Relaxed structures from a DFT study of these cases:
- an N vacancy with added Cl near the interface of SiO2 on Si3N4
- an N vacancy near the interface of SiO2 on Si3N4

They can include metastable forms and reference structures, such as a clean host or a free molecule. Learned potentials proposed many of the starting structures, and made any amorphous part.

A periodic cell (ClH11N80O75Si97), relaxed in r2SCAN:
264
Lattice="11.3 0 0 0 11.3 0 0.0291 0.0511 25.4063" pbc="T T T"
O 6.317 10.135 0.134
Si 6.907 8.624 0.242
N 1.812 6.46 0.323
Si 3.237 9.718 0.307
O 10.547 10.589 0.293
O 8.957 5.955 0.391
N 10.735 7.86 0.398
Si 9.649 2.236 0.655
O 5.012 5.919 0.793
N 4.208 8.356 0.814
O 11.113 2.914 0.888
N 1.694 9.254 0.861
Si 1.187 1.993 1.033
Si 6.138 4.79 1.078
N 3.791 11.136 1.086
N 8.327 3.087 1.268
Si 3.495 3.817 1.316
Si 5.524 10.904 1.278
Si 10.023 6.627 1.403
N 6.279 1.034 1.601
O 2.579 2.523 1.67
N 5.102 3.505 1.722
N 9.277 0.85 1.797
N 6.658 7.964 1.824
Si 1.534 6.114 1.941
Si 10.639 11.114 1.861
N 11.208 5.491 1.972
Si 7.792 1.586 2.051
N 0.695 0.866 2.197
N 2.723 4.948 2.322
N 7.126 5.27 2.422
Si 5.056 8.406 2.368
Si 1.316 9.172 2.557
Si 5.533 2.145 2.717
Si 8.054 3.88 2.78
N 10.994 9.756 2.83
N 5.226 10.045 2.798
Si 7.415 6.912 2.942
N 9.171 7.106 2.896
H 10.277 9.046 2.944
Si 3.772 11.002 2.881
N 1.48 7.521 3.056
N 7.095 2.535 3.391
Si 10.99 4.591 3.427
H 3.637 6.868 3.434
N 2.396 10.159 3.496
N 4.321 1.249 3.628
N 0.887 3.401 3.719
N 9.507 3.814 3.712
N 4.417 7.463 3.667
Si 0.715 1.67 3.813
Si 2.392 4.218 3.835
H 9.727 1.823 4.069
N 10.47 1.247 4.432
Si 9.672 6.687 4.524
N 11.173 5.96 4.621
N 6.835 7.353 4.571
N 2.428 5.645 4.719
Si 1.348 6.89 4.703
N 1.961 1.111 4.892
N 3.432 3.493 4.985
Si 3.527 1.831 5.099
N 8.448 5.515 5.086
Si 5.249 7.168 5.138
Si 1.894 10.683 5.08
H 7.41 2.425 5.173
Si 9.032 3.976 5.428
N 0.327 10.369 5.649
Si 10.277 0.265 5.76
N 9.278 7.732 5.84
N 8.059 2.666 5.933
Si 7.796 6.801 5.904
Si 3.31 4.956 5.951
N 4.878 5.62 5.992
N 1.839 7.67 6.194
N 3.072 10.104 6.219
H 10.86 4.945 6.347
N 8.911 10.637 6.255
H 5.546 10.634 6.404
N 5.061 8.226 6.537
N 10.174 4.252 6.626
N 4.168 1.494 6.68
Si 3.349 8.483 6.772
Si 9.293 9.039 6.878
Si 4.277 11.089 6.959
N 10.728 0.799 7.3
N 2.271 5.134 7.36
Si 5.804 5.215 7.4
N 7.014 6.497 7.376
Si 0.359 10.59 7.357
Si 7.463 2.431 7.522
N 6.061 3.487 7.629
Si 1.809 6.759 7.724
N 7.691 9.105 7.723
Si 7.972 10.838 7.736
Si 6.331 8.075 7.83
N 6.793 0.814 7.913
N 10.756 9.241 7.927
N 1.63 0.159 8.134
Si 4.663 2.511 8.082
N 0.575 3.106 8.236
Si 10.239 3.74 8.216
N 3.152 7.657 8.3
Si 0.529 1.446 8.39
N 8.924 2.648 8.469
Si 1.935 4.019 8.611
N 4.209 10.795 8.688
N 4.9 5.489 8.803
N 3.253 3.054 8.877
N 0.564 6.907 8.93
Si 5.652 0.327 9.234
N 8.87 11.082 9.186
Si 0.214 8.562 9.287
Si 4.285 6.959 9.392
N 5.628 8.075 9.437
Si 2.585 10.913 9.432
Si 9.398 1.391 9.546
N 10.179 4.814 9.554
H 5.247 4.926 9.571
N 5.084 1.818 9.703
N 11.075 1.23 9.948
N 1.666 9.499 9.856
H 9.329 4.763 10.097
N 1.643 4.757 10.15
Si 0.197 5.694 10.185
N 6.444 10.609 10.315
Si 3.548 2.249 10.411
N 2.397 0.945 10.667
Si 8.034 11.128 10.679
Si 5.835 9.086 10.81
N 8.423 1.528 10.925
N 10.855 8.654 10.871
N 3.787 6.417 10.951
H 8.729 7.037 11.033
Si 2.867 4.959 11.321
Si 0.612 0.84 11.365
Si 1.128 9.18 11.45
N 3.626 3.428 11.71
N 11.106 6.223 11.819
Si 9.914 7.521 11.755
N 4.381 9.119 11.751
O 6.956 8.718 11.982
Si 3.717 7.574 12.206
N 0.874 10.653 12.246
N 8.587 10.763 12.293
N 1.992 7.978 12.392
Si 9.008 1.186 12.467
N 10.724 1.586 12.589
O 2.174 5.372 12.744
Si 1.098 6.57 12.917
O 5.637 4.595 12.971
Si 7.326 9.918 13.059
N 5.937 10.961 13.196
Si 4.454 3.485 13.272
N 9.534 8.162 13.306
Si 4.514 9.972 13.313
O 7.887 1.746 13.519
N 4.662 6.957 13.58
H 10.186 8.898 13.568
O 3.174 10.844 13.613
O 5.223 2.137 13.694
Si 1.574 10.678 13.791
Si 5.975 5.895 13.886
O 7.437 6.703 13.935
Si 6.436 1.132 13.958
Si 0.032 1.869 14.142
O 0.971 3.171 14.306
O 0.768 6.817 14.498
Si 8.375 7.916 14.541
O 0.986 0.636 14.568
O 3.474 3.767 14.578
O 1.082 9.416 14.653
N 7.442 9.401 14.73
Si 4.508 8.107 14.873
O 10.122 1.917 15.203
Si 2.14 3.36 15.435
O 6.059 5.209 15.36
Si 1.444 8.023 15.381
O 6.73 0.673 15.506
O 3.031 7.835 15.498
O 9.19 7.86 15.939
Si 6.625 10.409 15.936
O 5.562 7.592 16.1
Cl 4.517 10.352 16.179
O 2.365 1.95 16.255
O 1.504 4.466 16.491
Si 6.211 6.173 16.649
Si 10.2 1.942 16.814
O 10.424 5.85 16.868
O 0.92 8.162 16.9
O 7.721 6.325 17.249
Si 9.252 6.892 17.236
O 8.743 1.521 17.321
Si 1.707 0.939 17.392
O 0.098 1.013 17.354
O 10.517 3.403 17.372
Si 0.143 4.711 17.39
O 6.853 10.24 17.537
O 1.957 10.604 17.451
O 5.435 5.357 17.786
Si 1.247 9.257 18.067
O 4.761 2.906 18.306
O 7.353 3.463 18.522
O 2.38 1.577 18.723
Si 8.039 1.994 18.689
Si 5.84 4.071 18.683
O 9.612 7.58 18.674
O 11.105 9.712 18.663
O 4.549 0.243 18.771
Si 6.063 10.957 18.813
O 0.482 5.053 18.918
O 6.858 1.011 19.1
Si 3.952 1.726 19.089
O 2.121 8.457 19.198
Si 10.016 8.902 19.547
O 9.149 1.727 19.832
O 8.638 9.675 19.863
O 6.128 9.967 20.094
O 5.773 4.686 20.17
O 3.854 6.6 20.179
Si 0.741 4.984 20.507
Si 2.523 7.499 20.461
O 4.025 2.217 20.626
O 1.873 3.842 20.703
O 1.327 6.463 20.883
O 10.713 8.805 21.025
Si 7.482 9.908 20.988
Si 4.862 5.673 21.068
Si 9.059 1.079 21.324
O 10.688 4.575 21.356
Si 3.184 3.295 21.481
O 7.795 0.082 21.628
O 10.349 0.137 21.597
O 2.911 8.461 21.716
O 4.015 4.608 21.96
O 5.811 6.617 21.951
O 7.375 8.738 22.096
Si 10.912 10.014 22.124
O 8.991 2.451 22.183
O 1.186 10.304 22.391
Si 10.105 3.583 22.539
O 2.727 2.47 22.771
Si 6.852 7.408 22.889
O 0.046 2.67 23.005
Si 2.231 9.211 22.963
O 8.104 6.441 23.26
O 10.166 9.491 23.461
Si 1.48 2.925 23.662
O 1.499 4.611 23.715
O 9.436 4.362 23.797
O 1.3 8.148 23.771
O 3.709 6.548 23.998
O 3.27 9.811 24.063
N 6.149 7.771 24.405
Si 8.347 5.362 24.459
Si 2.573 5.499 24.561
H 9.538 1.796 24.695
O 1.584 1.863 24.886
O 6.93 4.746 25.013
Si 4.731 7.163 25.134
Si 9.992 9.276 25.051
O 3.382 4.228 25.173
O 8.47 8.91 25.322
Si 1.094 7.98 25.361

A periodic cell (ClH11N80O75Si97, charge +1, net moment 1 μB), relaxed in r2SCAN:
264
Lattice="11.3 0 0 0 11.3 0 0.0291 0.0511 25.4063" pbc="T T T"
O 6.312 10.134 0.111
Si 6.884 8.615 0.232
N 1.811 6.474 0.318
Si 3.227 9.736 0.287
O 10.515 10.586 0.328
O 8.962 5.955 0.385
N 10.736 7.866 0.42
Si 9.662 2.25 0.68
O 4.987 5.927 0.799
N 4.196 8.37 0.798
O 11.12 2.941 0.914
N 1.687 9.272 0.858
Si 1.184 2.005 1.047
Si 6.125 4.809 1.091
N 3.795 11.151 1.065
N 8.331 3.099 1.267
Si 3.494 3.829 1.306
Si 5.53 10.915 1.255
Si 10.022 6.627 1.405
N 6.291 1.043 1.586
O 2.583 2.535 1.666
N 5.1 3.515 1.717
N 9.293 0.875 1.843
N 6.644 7.962 1.818
Si 1.542 6.132 1.938
Si 10.642 11.123 1.888
N 11.219 5.506 1.971
Si 7.798 1.597 2.055
N 0.698 0.88 2.215
N 2.733 4.967 2.314
N 7.123 5.282 2.431
Si 5.047 8.418 2.354
Si 1.328 9.188 2.56
Si 5.542 2.156 2.701
Si 8.06 3.893 2.778
N 5.229 10.057 2.776
Si 7.419 6.927 2.94
N 9.174 7.112 2.898
N 11.01 9.77 2.867
Si 3.78 11.02 2.858
H 10.297 9.052 2.956
N 1.499 7.538 3.057
N 7.097 2.547 3.389
Si 11.007 4.606 3.421
H 3.661 6.866 3.444
N 2.413 10.178 3.495
N 4.335 1.26 3.607
N 0.908 3.423 3.72
N 9.521 3.838 3.702
N 4.424 7.486 3.669
Si 0.737 1.697 3.823
Si 2.411 4.239 3.824
H 9.732 1.76 4.088
N 10.519 1.281 4.495
Si 9.693 6.706 4.525
N 11.193 5.978 4.618
N 6.858 7.365 4.576
N 2.436 5.653 4.725
Si 1.367 6.905 4.701
N 1.996 1.142 4.886
N 3.481 3.523 4.955
Si 3.557 1.864 5.068
H 7.467 2.439 5.144
N 8.487 5.534 5.12
Si 5.267 7.21 5.134
Si 1.933 10.716 5.079
Si 9.082 3.992 5.421
N 0.407 10.425 5.732
Si 10.373 0.312 5.837
N 9.31 7.763 5.842
N 8.113 2.681 5.91
Si 3.335 4.967 5.941
Si 7.825 6.825 5.911
N 4.871 5.687 6.018
H 5.588 10.722 6.118
N 1.88 7.665 6.202
N 3.077 10.133 6.245
H 10.947 4.901 6.335
N 9.006 10.677 6.283
N 5.091 8.292 6.521
N 4.205 1.527 6.647
N 10.25 4.217 6.612
Si 3.374 8.503 6.777
Si 4.374 11.108 6.833
Si 9.372 9.072 6.879
N 10.831 0.831 7.388
N 2.336 5.098 7.39
Si 5.809 5.262 7.405
N 7.026 6.536 7.38
Si 0.482 10.658 7.447
Si 7.484 2.47 7.477
N 6.072 3.539 7.541
Si 1.859 6.74 7.72
N 7.746 9.142 7.722
Si 8.047 10.87 7.725
N 6.856 0.826 7.803
Si 6.367 8.126 7.794
N 10.833 9.29 7.939
Si 4.692 2.551 8.03
Si 10.268 3.761 8.221
N 0.597 3.132 8.337
N 3.193 7.651 8.302
N 1.702 0.244 8.382
N 8.914 2.703 8.482
N 4.358 10.777 8.539
Si 0.535 1.48 8.564
Si 1.99 4 8.668
N 4.919 5.484 8.857
N 0.601 6.925 8.909
N 3.257 2.937 8.956
Si 5.736 0.381 9.111
N 8.873 11.155 9.22
Si 0.281 8.575 9.268
Si 4.315 6.978 9.415
N 5.652 8.082 9.389
Si 2.828 10.822 9.462
Si 9.328 1.487 9.619
N 5.309 1.925 9.589
N 10.209 4.846 9.55
H 5.357 4.962 9.61
N 1.746 9.49 9.894
H 9.316 4.93 10.015
N 10.992 1.335 10.089
N 1.708 4.84 10.157
Si 0.227 5.731 10.163
N 6.426 10.638 10.243
Si 3.837 2.234 10.451
Si 5.765 9.139 10.691
Si 7.985 11.159 10.673
N 10.836 8.707 10.817
N 3.372 0.548 10.884
N 8.282 1.569 10.961
N 3.84 6.558 11.041
H 8.717 7.08 10.983
Si 2.911 5.057 11.33
Si 1.051 9.285 11.44
N 4.243 9.3 11.559
Si 0.257 1.043 11.662
N 3.656 3.486 11.702
Si 9.9 7.577 11.705
N 11.102 6.284 11.786
O 6.733 8.748 11.969
Si 3.643 7.811 12.232
Si 4.071 10.913 12.226
N 0.69 10.718 12.281
N 8.354 10.799 12.337
N 1.929 8.094 12.416
Si 8.703 1.224 12.556
N 10.342 1.615 12.794
O 2.19 5.476 12.752
Si 1.067 6.649 12.892
O 5.37 4.864 13.019
Si 6.982 10.019 12.973
N 5.653 11.175 12.976
N 9.489 8.265 13.241
Si 4.291 3.654 13.334
H 9.951 9.166 13.336
O 3.029 11.048 13.478
O 7.633 1.783 13.643
O 5.048 2.319 13.789
O 7.377 6.805 13.814
N 4.61 7.338 13.757
Si 1.457 10.758 13.8
Si 5.898 6.111 13.899
Si 6.152 1.202 13.957
Si 11.127 1.897 14.252
O 0.889 3.113 14.273
Si 8.293 8.021 14.435
O 0.617 6.887 14.451
O 3.306 3.897 14.642
N 7.232 9.449 14.623
O 0.69 0.572 14.659
O 1.347 9.435 14.711
O 6.059 5.346 15.326
O 9.995 2.143 15.351
Si 4.257 7.802 15.352
Si 1.277 8.001 15.435
O 6.282 0.595 15.484
Si 1.993 3.344 15.451
Cl 4.256 9.91 15.661
O 2.777 7.455 15.786
Si 6.415 10.333 15.843
O 8.966 7.874 15.901
O 2.272 1.91 16.224
O 1.288 4.375 16.526
O 5.386 7.461 16.46
O 10.318 5.86 16.833
Si 6.195 6.053 16.765
Si 10.068 2 16.945
O 0.646 8.262 16.89
Si 9.166 6.922 17.215
O 8.622 1.433 17.341
Si 1.593 0.935 17.387
O 11.291 1.06 17.386
O 7.675 6.268 17.356
O 6.462 10.11 17.431
O 1.85 10.603 17.442
Si 11.275 4.71 17.462
O 10.307 3.431 17.624
O 5.375 5.128 17.745
Si 1.11 9.285 18.092
O 4.68 2.77 18.32
O 7.257 3.333 18.608
O 9.549 7.646 18.619
O 4.356 0.138 18.719
O 2.249 1.569 18.721
Si 7.911 1.856 18.723
Si 5.747 3.921 18.741
O 11.016 9.791 18.74
Si 5.858 10.845 18.797
O 0.391 5.158 18.939
O 6.716 0.858 19.039
Si 3.814 1.642 19.104
O 2.01 8.417 19.155
Si 9.907 8.937 19.559
O 8.506 9.687 19.825
O 9.02 1.594 19.85
O 5.991 9.882 20.083
O 5.664 4.633 20.176
O 3.791 6.595 20.168
Si 0.668 4.996 20.525
Si 2.454 7.495 20.453
O 3.911 2.153 20.629
O 1.793 3.834 20.662
O 1.277 6.461 20.925
O 10.572 8.787 21.041
Si 7.361 9.879 20.976
Si 4.778 5.649 21.073
Si 8.948 1.028 21.371
O 10.62 4.559 21.36
Si 3.086 3.27 21.466
O 7.659 0.046 21.639
O 10.235 0.099 21.652
O 2.859 8.485 21.677
O 3.914 4.585 21.946
O 5.759 6.566 21.948
O 7.308 8.693 22.061
Si 10.835 9.982 22.148
O 8.919 2.43 22.177
O 1.116 10.282 22.357
Si 10.04 3.559 22.542
O 2.637 2.451 22.758
Si 6.804 7.37 22.881
Si 2.187 9.22 22.946
O 11.285 2.657 23.011
O 8.07 6.422 23.251
O 10.136 9.46 23.498
Si 1.415 2.919 23.676
O 1.453 4.603 23.73
O 9.388 4.339 23.801
O 1.28 8.15 23.767
O 3.687 6.54 23.984
O 3.231 9.829 24.038
N 6.12 7.76 24.395
Si 8.325 5.361 24.466
Si 2.547 5.495 24.555
H 9.566 1.782 24.729
O 1.545 1.856 24.895
O 6.91 4.76 25.026
Si 4.701 7.16 25.129
Si 9.971 9.268 25.089
O 3.364 4.228 25.161
O 8.454 8.879 25.342
Si 1.088 7.992 25.362

A periodic cell (ClH11N80O75Si97, charge -1, net moment 1 μB), relaxed in r2SCAN:
264
Lattice="11.3 0 0 0 11.3 0 0.0291 0.0511 25.4063" pbc="T T T"
O 6.312 10.098 0.104
Si 6.887 8.582 0.235
N 1.805 6.442 0.327
Si 3.232 9.693 0.298
O 10.527 10.554 0.324
O 8.958 5.946 0.383
N 10.734 7.834 0.417
Si 9.668 2.217 0.682
O 4.998 5.888 0.788
N 4.202 8.327 0.794
O 11.129 2.908 0.887
N 1.694 9.23 0.871
Si 1.194 1.974 1.042
Si 6.134 4.771 1.097
N 3.801 11.108 1.061
N 8.344 3.074 1.273
Si 3.495 3.81 1.329
Si 5.537 10.879 1.257
Si 10.022 6.601 1.419
N 6.302 1.009 1.571
O 2.587 2.508 1.657
N 5.106 3.48 1.708
N 9.297 0.839 1.825
N 6.651 7.918 1.808
Si 10.654 11.094 1.893
N 11.214 5.476 1.975
Si 1.538 6.103 1.955
Si 7.804 1.568 2.055
N 0.706 0.849 2.199
N 2.734 4.953 2.328
N 7.132 5.252 2.43
Si 5.054 8.369 2.358
Si 1.34 9.137 2.585
Si 5.544 2.116 2.698
Si 8.068 3.862 2.794
N 5.238 10.009 2.765
N 9.179 7.101 2.896
N 11.019 9.732 2.859
Si 3.788 10.969 2.862
Si 7.424 6.899 2.958
H 10.298 9.03 2.986
N 1.519 7.486 3.08
N 7.1 2.511 3.381
Si 11.012 4.586 3.444
H 3.678 6.799 3.435
N 2.419 10.138 3.498
N 4.353 1.193 3.579
N 0.917 3.403 3.714
N 9.522 3.821 3.718
N 4.428 7.436 3.658
Si 0.745 1.677 3.819
Si 2.432 4.224 3.853
H 9.763 1.834 4.136
N 10.518 1.252 4.462
Si 9.706 6.702 4.534
N 11.201 5.958 4.617
N 6.849 7.371 4.565
Si 1.413 6.836 4.747
N 2.006 1.114 4.849
N 3.561 3.468 4.842
N 2.465 5.572 4.826
Si 3.574 1.824 5.032
N 8.475 5.545 5.089
Si 5.256 7.171 5.144
Si 1.929 10.696 5.089
H 7.502 2.391 5.163
Si 9.064 4.005 5.444
N 0.399 10.432 5.729
Si 10.363 0.32 5.838
N 9.316 7.769 5.834
N 8.15 2.652 5.913
Si 7.823 6.837 5.905
N 4.899 5.663 6
Si 3.411 4.79 6.06
H 5.581 10.693 6.118
N 1.869 7.67 6.207
N 3.077 10.124 6.241
N 8.996 10.682 6.277
H 10.884 4.978 6.397
N 5.08 8.275 6.512
N 4.203 1.515 6.601
N 10.185 4.294 6.657
Si 3.368 8.495 6.783
Si 4.374 11.114 6.828
Si 9.37 9.084 6.882
N 10.824 0.851 7.374
N 2.274 5.119 7.429
Si 5.829 5.249 7.394
N 7.035 6.551 7.372
Si 7.487 2.473 7.49
N 6.15 3.564 7.534
Si 0.472 10.683 7.452
Si 1.84 6.745 7.734
N 7.74 9.148 7.708
Si 8.031 10.88 7.728
N 6.849 0.834 7.786
Si 6.362 8.129 7.786
Si 4.569 2.735 7.906
N 10.828 9.307 7.936
N 0.54 3.164 8.323
Si 10.226 3.787 8.255
N 3.184 7.656 8.308
N 1.681 0.268 8.38
N 8.907 2.703 8.496
N 4.343 10.796 8.526
Si 0.505 1.511 8.582
Si 1.926 4.019 8.694
N 4.942 5.493 8.855
N 0.579 6.951 8.921
N 3.14 2.911 8.971
Si 5.694 0.466 9.087
N 8.854 11.155 9.219
Si 0.275 8.603 9.278
Si 4.316 6.978 9.41
N 5.646 8.1 9.379
N 5.252 2.016 9.508
Si 2.817 10.845 9.456
Si 9.333 1.484 9.63
N 10.16 4.899 9.569
H 5.37 4.961 9.607
N 1.731 9.513 9.899
N 10.968 1.366 10.085
H 9.329 4.838 10.138
N 1.663 4.864 10.187
Si 0.196 5.764 10.177
N 6.382 10.697 10.231
Si 3.8 2.248 10.421
Si 5.746 9.181 10.664
Si 7.953 11.188 10.661
N 10.817 8.731 10.812
N 3.42 0.54 10.864
N 8.255 1.587 10.951
N 3.83 6.564 11.037
H 8.696 7.11 11.005
Si 2.887 5.064 11.333
Si 1.018 9.35 11.456
N 4.238 9.31 11.556
Si 0.449 1.334 11.657
N 3.666 3.517 11.69
Si 9.89 7.612 11.704
N 11.078 6.312 11.806
O 6.724 8.779 11.941
Si 3.621 7.829 12.207
Si 4.062 10.928 12.213
N 0.661 10.743 12.299
N 8.346 10.817 12.321
N 1.919 8.113 12.411
Si 8.722 1.245 12.536
N 10.327 1.686 12.77
O 2.181 5.501 12.764
Si 1.06 6.679 12.888
Si 6.978 10.046 12.947
O 5.379 4.875 13.032
N 5.646 11.185 12.98
N 9.492 8.305 13.245
Si 4.282 3.665 13.312
H 9.932 9.222 13.307
O 3.046 11.071 13.482
O 7.625 1.797 13.622
O 5.041 2.34 13.797
O 7.38 6.828 13.812
N 4.613 7.351 13.759
Si 1.454 10.804 13.765
Si 6.15 1.222 13.936
Si 5.899 6.131 13.892
Si 11.128 1.918 14.208
O 0.803 3.203 14.382
Si 8.292 8.055 14.419
O 0.618 6.926 14.457
O 3.295 3.911 14.632
N 7.228 9.47 14.611
O 0.73 0.628 14.667
O 1.381 9.493 14.735
O 9.973 2.062 15.33
O 6.079 5.371 15.327
Si 4.259 7.817 15.346
Si 1.288 8.051 15.417
O 6.281 0.626 15.48
Si 1.988 3.385 15.464
Cl 4.264 9.931 15.657
O 2.78 7.488 15.799
Si 6.413 10.362 15.816
O 8.953 7.896 15.9
O 2.286 1.955 16.248
O 5.377 7.474 16.475
O 1.345 4.429 16.582
O 10.325 5.883 16.83
Si 6.202 6.075 16.76
Si 10.078 1.99 16.91
O 0.649 8.286 16.884
Si 9.168 6.941 17.2
Si 1.6 0.956 17.375
O 11.301 1.075 17.414
O 8.641 1.429 17.363
Si 11.283 4.726 17.446
O 7.679 6.288 17.37
O 6.48 10.134 17.414
O 1.864 10.622 17.456
O 10.316 3.441 17.555
O 5.398 5.134 17.745
Si 1.118 9.3 18.08
O 4.703 2.771 18.316
O 7.277 3.336 18.627
O 9.556 7.659 18.612
O 4.376 0.144 18.718
O 2.264 1.57 18.725
Si 7.932 1.857 18.734
Si 5.766 3.925 18.734
O 11.03 9.804 18.75
Si 5.88 10.851 18.78
O 0.341 5.149 18.952
O 6.735 0.862 19.058
Si 3.828 1.645 19.092
O 2.008 8.421 19.156
Si 9.92 8.941 19.553
O 8.522 9.694 19.83
O 9.032 1.594 19.872
O 6.006 9.878 20.067
O 5.668 4.63 20.173
O 3.787 6.59 20.159
Si 2.448 7.49 20.444
Si 0.656 4.987 20.523
O 3.922 2.159 20.619
O 1.787 3.828 20.653
O 1.274 6.451 20.918
O 10.578 8.775 21.038
Si 7.367 9.869 20.972
Si 4.774 5.645 21.063
Si 8.953 1.014 21.385
O 10.62 4.546 21.375
Si 3.082 3.265 21.455
O 7.662 11.332 21.649
O 10.238 0.082 21.668
O 2.855 8.466 21.68
O 3.909 4.581 21.933
O 5.755 6.561 21.938
O 7.309 8.675 22.05
O 8.922 2.413 22.2
Si 10.838 9.961 22.155
O 1.119 10.259 22.367
Si 10.047 3.542 22.557
O 2.64 2.439 22.742
Si 6.806 7.351 22.878
O 11.295 2.637 23.01
Si 2.186 9.19 22.957
O 8.067 6.392 23.24
O 10.137 9.431 23.498
Si 1.426 2.898 23.679
O 1.461 4.582 23.727
O 9.399 4.328 23.808
O 1.278 8.121 23.773
O 3.686 6.508 23.987
O 3.232 9.796 24.044
N 6.123 7.732 24.389
Si 8.326 5.343 24.473
Si 2.546 5.47 24.572
H 9.557 1.764 24.725
O 1.562 1.827 24.884
O 6.917 4.727 25.023
Si 4.708 7.125 25.129
Si 9.976 9.239 25.095
O 3.357 4.202 25.176
O 8.453 8.856 25.324
Si 1.088 7.961 25.374
